Relaxed structures: P63/mmc Hf3Al3C5(0001) on Pnma SrZnO2(100)

4 cells of Hf3Al3C5(0001) on 1 of SrZnO2(100), with [11-20] along [010]; the film is strained by +0.6% and −1.4% in the plane and +0.3% along its normal. The learned potential PET-MAD placed the film on the substrate, for up to three pairs of terminations. DFT then relaxed up to 6 Å on each side of the interface, with the rest of the substrate held and the rest of the film rigid, and the same atoms of each slab alone.

The interface (12 Al, 20 C, 12 Hf, 28 O, 14 Sr and 14 Zn atoms), relaxed in r2SCAN+rVV10:
100
Lattice="3.3329 0 0 0 11.318 0 0 0 50.4" pbc="T T F"
O 0.835 5.927 7.592
Zn 2.503 6.968 7.684
Sr 2.502 4.058 8.253
O 2.496 8.292 8.958
O 0.835 2.784 9.358
Zn 2.501 9.787 10.148
Sr 0.833 7.146 10.387
O 2.5 5.163 10.526
O 0.834 10.802 10.578
Sr 2.5 1.43 10.836
Zn 0.834 4.127 10.858
O 2.498 8.424 11.771
O 0.832 2.889 12.314
Sr 0.833 9.835 13.096
Zn 2.5 7.133 13.208
O 2.5 0.456 13.414
O 0.833 6.115 13.528
Zn 0.833 1.474 13.734
Sr 2.5 4.171 13.807
O 2.5 8.575 14.629
O 0.833 2.743 15.209
Sr 0.833 7.147 16.031
Zn 2.5 9.844 16.104
O 2.5 5.202 16.31
O 0.833 10.861 16.424
Zn 0.833 4.185 16.63
Sr 2.5 1.488 16.702
O 2.5 8.402 17.525
O 0.833 2.916 18.104
Sr 0.833 9.83 18.927
Zn 2.5 7.133 18.999
O 2.5 0.456 19.205
O 0.833 6.115 19.319
Zn 0.833 1.474 19.525
Sr 2.5 4.171 19.598
O 2.5 8.575 20.42
O 0.833 2.743 21
Sr 0.833 7.147 21.822
Zn 2.5 9.844 21.895
O 2.5 5.202 22.101
O 0.833 10.861 22.215
Zn 0.833 4.172 22.366
Sr 2.5 1.466 22.506
O 2.5 8.41 23.306
O 0.833 2.91 23.838
Zn 2.501 7.228 24.826
Sr 0.834 9.876 24.799
O 2.5 0.548 25.022
Sr 2.5 4.215 25.183
O 0.834 6.142 25.162
Zn 0.833 1.545 25.39
O 2.502 8.606 26.235
O 0.833 3.064 26.617
Sr 0.836 7.293 27.469
Zn 0.839 3.202 28.397
O 2.503 6.403 28.96
Al 2.508 6.303 30.658
Al 0.842 3.493 30.775
Al 2.509 0.728 30.926
Al 0.842 9.161 30.906
C 0.842 11.073 31.444
C 2.509 8.242 31.536
C 2.509 2.558 31.65
C 0.842 5.388 31.605
Hf 2.508 4.454 33.022
Hf 0.842 7.226 33.041
Hf 0.842 1.66 33.127
Hf 2.509 10.089 33.125
C 2.509 0.668 34.341
C 0.842 3.506 34.342
C 2.508 6.34 34.312
C 0.842 9.167 34.311
Hf 2.509 2.575 35.71
Hf 0.842 5.392 35.687
Hf 2.509 8.207 35.693
Hf 0.842 11.049 35.708
C 0.842 1.618 37.033
C 2.509 4.448 37.033
C 0.842 7.277 37.033
C 2.509 10.107 37.033
Hf 2.508 0.684 38.331
Hf 0.842 3.513 38.331
Hf 2.508 6.343 38.331
Hf 0.842 9.172 38.331
C 2.509 2.565 39.717
C 0.843 5.394 39.717
C 2.509 8.224 39.717
C 0.843 11.053 39.717
Al 0.843 1.625 40.629
Al 2.509 4.454 40.629
Al 0.843 7.284 40.629
Al 2.509 10.113 40.629
C 0.839 1.63 42.589
C 2.506 4.459 42.589
C 0.839 7.289 42.589
C 2.506 10.118 42.589
Al 2.506 2.556 42.817
Al 0.839 5.386 42.817
Al 2.506 8.215 42.817
Al 0.839 11.045 42.817

The strained slab of P63/mmc Hf3Al3C5(0001) alone (12 Al, 20 C and 12 Hf atoms), relaxed in r2SCAN+rVV10:
44
Lattice="3.3329 0 0 0 11.318 0 0 0 25.6" pbc="T T F"
Al 2.508 0.669 6.808
Al 0.841 3.499 6.808
Al 2.508 6.328 6.808
Al 0.842 9.158 6.808
C 2.508 2.564 7.446
C 0.841 5.393 7.447
C 2.508 8.223 7.446
C 0.842 11.052 7.446
Hf 0.841 1.602 9.052
Hf 2.508 4.431 9.052
Hf 0.841 7.261 9.052
Hf 2.508 10.09 9.052
C 2.508 0.666 10.266
C 0.841 3.496 10.266
C 2.508 6.325 10.266
C 0.841 9.155 10.266
Hf 2.508 2.555 11.641
Hf 0.841 5.384 11.641
Hf 2.508 8.214 11.641
Hf 0.841 11.043 11.641
C 0.841 1.61 12.974
C 2.508 4.44 12.974
C 0.841 7.269 12.974
C 2.508 10.099 12.974
Hf 2.507 0.675 14.272
Hf 0.841 3.505 14.272
Hf 2.507 6.334 14.272
Hf 0.841 9.164 14.272
C 2.508 2.556 15.658
C 0.842 5.386 15.658
C 2.508 8.215 15.658
C 0.842 11.045 15.658
Al 0.841 1.616 16.57
Al 2.508 4.446 16.57
Al 0.841 7.275 16.57
Al 2.508 10.105 16.57
C 0.838 1.621 18.53
C 2.505 4.451 18.53
C 0.838 7.28 18.53
C 2.505 10.11 18.53
Al 2.505 2.548 18.758
Al 0.838 5.378 18.758
Al 2.505 8.207 18.758
Al 0.838 11.037 18.758

The interface (12 Al, 20 C, 12 Hf, 28 O, 14 Sr and 14 Zn atoms), relaxed in r2SCAN+rVV10:
100
Lattice="3.3329 0 0 0 11.318 0 0 0 48" pbc="T T F"
O 2.501 0.58 6.598
Sr 0.835 10.023 6.82
Zn 0.835 1.593 6.982
O 2.5 8.606 7.776
O 0.831 2.663 8.455
Sr 0.831 7.117 9.201
Zn 2.5 9.799 9.351
O 0.833 10.814 9.427
Zn 0.834 4.197 9.64
O 2.499 5.305 9.607
Sr 2.499 1.556 9.858
O 2.496 8.426 10.715
O 0.832 2.927 11.259
Zn 2.5 7.133 12.142
Sr 0.832 9.834 12.121
O 2.5 0.456 12.348
O 0.833 6.115 12.462
Zn 0.833 1.474 12.668
Sr 2.5 4.171 12.741
O 2.5 8.575 13.563
O 0.833 2.743 14.142
Sr 0.833 7.147 14.965
Zn 2.5 9.844 15.037
O 2.5 5.202 15.243
O 0.833 10.861 15.358
Sr 2.5 1.488 15.636
Zn 0.833 4.185 15.564
O 2.5 8.402 16.459
O 0.833 2.916 17.038
Zn 2.5 7.133 17.933
Sr 0.833 9.83 17.86
O 2.5 0.456 18.139
O 0.833 6.115 18.253
Zn 0.833 1.474 18.459
Sr 2.5 4.171 18.532
O 2.5 8.575 19.354
O 0.833 2.743 19.934
Sr 0.833 7.147 20.756
Zn 2.5 9.844 20.828
O 2.5 5.202 21.035
O 0.833 10.861 21.149
Zn 0.833 4.231 21.343
Sr 2.5 1.495 21.351
O 2.5 8.378 22.268
O 0.834 2.947 22.768
Sr 0.834 9.771 23.615
O 2.501 0.465 23.92
Zn 2.5 7.144 23.922
O 0.834 6.054 24.027
Zn 0.835 1.535 24.051
Sr 2.501 4.166 24.368
O 2.501 8.763 25.107
O 0.835 2.614 25.661
Sr 2.502 0.954 26.461
Zn 2.505 8.623 26.908
O 0.837 11.014 27.603
Al 2.507 8.261 29.3
Al 0.84 11.016 29.31
Al 2.507 2.557 29.545
Al 0.841 5.404 29.509
C 0.841 3.514 30.087
C 2.507 6.326 30.113
C 2.507 0.684 30.173
C 0.841 9.168 30.239
Hf 0.841 7.344 31.643
Hf 2.507 10.108 31.624
Hf 0.841 1.59 31.702
Hf 2.507 4.475 31.736
C 2.507 2.572 32.926
C 0.841 5.398 32.917
C 2.507 8.229 32.913
C 0.841 11.064 32.93
Hf 2.507 0.672 34.294
Hf 0.841 3.513 34.308
Hf 2.507 6.36 34.29
Hf 0.841 9.176 34.287
C 0.841 1.629 35.628
C 2.507 4.458 35.628
C 0.841 7.288 35.628
C 2.507 10.117 35.628
Hf 2.507 2.563 36.926
Hf 0.841 5.393 36.926
Hf 2.507 8.222 36.926
Hf 0.841 11.052 36.926
C 2.508 0.682 38.312
C 0.841 3.512 38.312
C 2.508 6.341 38.312
C 0.841 9.171 38.312
Al 0.841 1.623 39.224
Al 2.508 4.452 39.224
Al 0.841 7.282 39.224
Al 2.508 10.111 39.224
C 0.838 1.617 41.184
C 2.505 4.447 41.184
C 0.838 7.277 41.184
C 2.505 10.106 41.184
Al 2.504 0.691 41.412
Al 0.838 3.52 41.412
Al 2.504 6.35 41.412
Al 0.838 9.179 41.412

The interface (12 Al, 20 C, 12 Hf, 28 O, 14 Sr and 14 Zn atoms), relaxed in r2SCAN+rVV10:
100
Lattice="3.3329 0 0 0 11.318 0 0 0 48" pbc="T T F"
O 0.835 5.927 6.808
Zn 2.503 6.968 6.901
Sr 2.502 4.058 7.469
O 2.496 8.292 8.174
O 0.835 2.784 8.575
Zn 2.501 9.787 9.365
Sr 0.833 7.146 9.604
O 2.5 5.163 9.743
O 0.834 10.802 9.794
Sr 2.5 1.43 10.053
Zn 0.834 4.127 10.075
O 2.498 8.424 10.988
O 0.832 2.889 11.531
Sr 0.833 9.835 12.312
Zn 2.5 7.133 12.425
O 2.5 0.456 12.631
O 0.833 6.115 12.745
Zn 0.833 1.474 12.951
Sr 2.5 4.171 13.023
O 2.5 8.575 13.846
O 0.833 2.743 14.425
Sr 0.833 7.147 15.248
Zn 2.5 9.844 15.32
O 2.5 5.202 15.526
O 0.833 10.861 15.64
Zn 0.833 4.185 15.847
Sr 2.5 1.488 15.919
O 2.5 8.402 16.741
O 0.833 2.916 17.321
Sr 0.833 9.83 18.143
Zn 2.5 7.133 18.216
O 2.5 0.456 18.422
O 0.833 6.115 18.536
Zn 0.833 1.474 18.742
Sr 2.5 4.171 18.814
O 2.5 8.575 19.637
O 0.833 2.743 20.216
Sr 0.833 7.147 21.039
Zn 2.5 9.844 21.111
O 2.5 5.202 21.317
O 0.833 10.861 21.431
Zn 0.833 4.167 21.612
Sr 2.499 1.472 21.737
O 2.499 8.424 22.514
O 0.832 2.889 23.082
Zn 2.498 7.161 23.945
Sr 0.832 9.864 23.977
O 2.498 0.494 24.249
O 0.832 6.124 24.279
Sr 2.498 4.17 24.472
Zn 0.832 1.501 24.657
O 2.498 8.515 25.425
O 0.831 2.976 25.882
Sr 0.831 7.249 26.528
O 2.495 5.325 27.168
Zn 0.828 4.053 27.34
Al 2.494 5.332 29.008
Al 2.492 10.919 29.301
Al 0.826 2.367 29.357
C 0.827 4.323 29.456
C 2.492 1.486 29.586
C 2.492 7.194 29.565
Al 0.825 8.134 29.572
C 0.826 10.031 29.58
Al 0.826 4.335 31.433
Al 2.492 1.489 31.53
Al 2.492 7.11 31.524
Al 0.826 10.037 31.538
C 0.826 2.449 32.394
C 2.492 5.253 32.382
C 0.826 8.1 32.376
C 2.492 10.935 32.434
Hf 0.826 0.569 33.818
Hf 2.492 3.397 33.784
Hf 0.826 6.212 33.802
Hf 2.492 9.049 33.802
C 2.492 1.5 35.091
C 0.826 4.329 35.091
C 2.492 7.159 35.091
C 0.826 9.988 35.091
Hf 0.826 2.439 36.453
Hf 2.493 5.269 36.453
Hf 0.826 8.098 36.453
Hf 2.493 10.928 36.453
C 0.826 0.551 37.818
C 2.492 3.38 37.818
C 0.826 6.21 37.818
C 2.492 9.039 37.818
Hf 2.491 1.484 39.025
Hf 0.824 4.313 39.025
Hf 2.491 7.143 39.025
Hf 0.824 9.972 39.025
C 0.83 2.445 40.675
C 2.496 5.275 40.675
C 0.83 8.104 40.675
C 2.496 10.934 40.675
Al 0.83 0.548 41.243
Al 2.496 3.378 41.243
Al 0.83 6.207 41.243
Al 2.496 9.037 41.243

The strained slab of P63/mmc Hf3Al3C5(0001) alone (12 Al, 20 C and 12 Hf atoms), relaxed in r2SCAN+rVV10:
44
Lattice="3.3329 0 0 0 11.318 0 0 0 25.6" pbc="T T F"
Al 0.823 2.419 6.841
Al 2.489 5.249 6.841
Al 0.823 8.078 6.841
Al 2.489 10.908 6.841
C 2.489 1.497 7.061
C 0.823 4.326 7.061
C 2.489 7.155 7.061
C 0.823 9.985 7.061
Al 2.49 1.488 9.025
Al 0.824 4.318 9.025
Al 2.49 7.147 9.025
Al 0.824 9.977 9.025
C 0.824 2.431 9.924
C 2.49 5.26 9.924
C 0.824 8.09 9.924
C 2.49 10.919 9.924
Hf 0.824 0.553 11.322
Hf 2.491 3.383 11.322
Hf 0.824 6.212 11.322
Hf 2.491 9.042 11.322
C 2.49 1.489 12.615
C 0.824 4.319 12.615
C 2.49 7.148 12.615
C 0.824 9.978 12.615
Hf 0.825 2.429 13.976
Hf 2.491 5.258 13.976
Hf 0.825 8.088 13.976
Hf 2.491 10.917 13.976
C 0.824 0.54 15.341
C 2.49 3.37 15.341
C 0.824 6.199 15.341
C 2.49 9.029 15.341
Hf 2.489 1.474 16.548
Hf 0.823 4.303 16.548
Hf 2.489 7.133 16.548
Hf 0.823 9.962 16.548
C 0.828 2.435 18.199
C 2.495 5.265 18.199
C 0.828 8.094 18.199
C 2.495 10.924 18.199
Al 0.828 0.538 18.766
Al 2.494 3.368 18.766
Al 0.828 6.197 18.766
Al 2.494 9.027 18.766
